Relaxed surfaces of PtTe2Rb2 (Immm)

Miller indices refer to the conventional cell with roughly a = 10.7 Å, b = 8.1 Å, c = 4.0 Å. A slab's termination, or an adsorbate's site, needn't be the most stable one. Unless it was free, the lattice is the bulk crystal's, which may come from another functional.

A (110) slab (2 Pt, 4 Rb and 4 Te atoms), relaxed in r2SCAN+rVV10:
10
Lattice="3.9982 0 0 1.9991 6.6743 0 0 0 26.1594" pbc="T T F"
Rb 1.999 2.292 8.081
Te 1.999 5.886 8.404
Pt 3.998 4.901 9.848
Te 1.999 3.861 11.26
Rb 3.998 0.734 11.771
Rb 3.998 4.156 14.388
Te 1.999 1.03 14.899
Pt 1.999 6.664 16.312
Te 3.998 5.679 17.756
Rb 1.999 2.599 18.078

A (130) slab (6 Pt, 12 Rb and 12 Te atoms), relaxed in r2SCAN+rVV10 with the first 16 atoms held:
30
Lattice="3.9982 0 0 1.9991 16.4425 0 0 0 32.3376" pbc="T T F"
Pt 3.998 10.3 12.253
Rb 1.999 13.365 13.03
Te 3.998 4.586 13.171
Te 1.999 9.871 13.945
Rb 3.998 1.092 14.087
Pt 1.999 4.157 14.863
Rb 3.998 7.223 15.64
Te 3.998 14.886 15.782
Te 3.998 3.729 16.555
Rb 3.998 11.392 16.697
Pt 1.999 14.457 17.474
Rb 1.999 1.08 18.251
Te 1.999 8.744 18.393
Te 3.998 14.028 19.166
Rb 1.999 5.25 19.308
Pt 3.998 8.315 20.085
Te 1.999 0.311 8.088
Rb 3.998 13.369 8.998
Pt 1.999 16.345 9.8
Rb 1.999 2.794 10.495
Te 1.999 10.668 10.54
Te 3.998 15.918 11.507
Rb 1.999 7.314 11.606
Rb 1.999 11.301 20.731
Te 3.998 2.697 20.83
Te 1.999 7.947 21.797
Rb 1.999 15.821 21.843
Pt 1.999 2.27 22.537
Rb 3.998 5.246 23.34
Te 3.998 1.861 24.25

A (010) slab (4 Pt, 8 Rb and 8 Te atoms), relaxed in r2SCAN+rVV10:
20
Lattice="3.9982 0 0 0 10.6257 0 0 0 31.5107" pbc="T T F"
Te 1.999 0 8.102
Rb 1.999 2.986 9.803
Rb 1.999 7.64 9.803
Pt 0 0 9.868
Te 1.999 0 11.632
Te 0 5.313 11.844
Pt 1.999 5.313 13.583
Rb 0 2.12 13.765
Rb 0 8.505 13.765
Te 0 5.313 15.335
Te 1.999 0 16.176
Rb 1.999 3.192 17.746
Rb 1.999 7.433 17.746
Pt 0 0 17.928
Te 1.999 0 19.667
Te 0 5.313 19.879
Pt 1.999 5.313 21.643
Rb 0 2.327 21.708
Rb 0 8.299 21.708
Te 0 5.313 23.409

A (210) slab (6 Pt, 12 Rb and 12 Te atoms), relaxed in r2SCAN+rVV10:
30
Lattice="3.9982 0 0 0 19.34 0 0 0 32.2819" pbc="T T F"
Rb 0 18.513 8.134
Te 0 2.248 9.49
Rb 1.999 5.177 10.261
Pt 1.999 0.771 10.466
Te 0 18.628 11.442
Te 1.999 8.347 11.795
Rb 0 11.273 12.646
Pt 0 6.914 12.798
Rb 0 2.368 13.202
Te 1.999 5.451 13.767
Te 0 14.436 14.143
Rb 1.999 17.511 14.481
Pt 1.999 13.025 15.173
Rb 1.999 8.553 15.502
Te 1.999 1.45 16.102
Te 0 11.596 16.18
Rb 0 4.492 16.78
Pt 0 0.021 17.109
Rb 0 14.875 17.801
Te 1.999 17.949 18.138
Te 0 7.595 18.515
Rb 1.999 10.678 19.079
Pt 1.999 6.131 19.484
Rb 1.999 1.773 19.636
Te 0 4.699 20.487
Te 1.999 13.758 20.84
Pt 0 12.274 21.816
Rb 0 7.869 22.02
Te 1.999 10.797 22.792
Rb 1.999 13.872 24.148
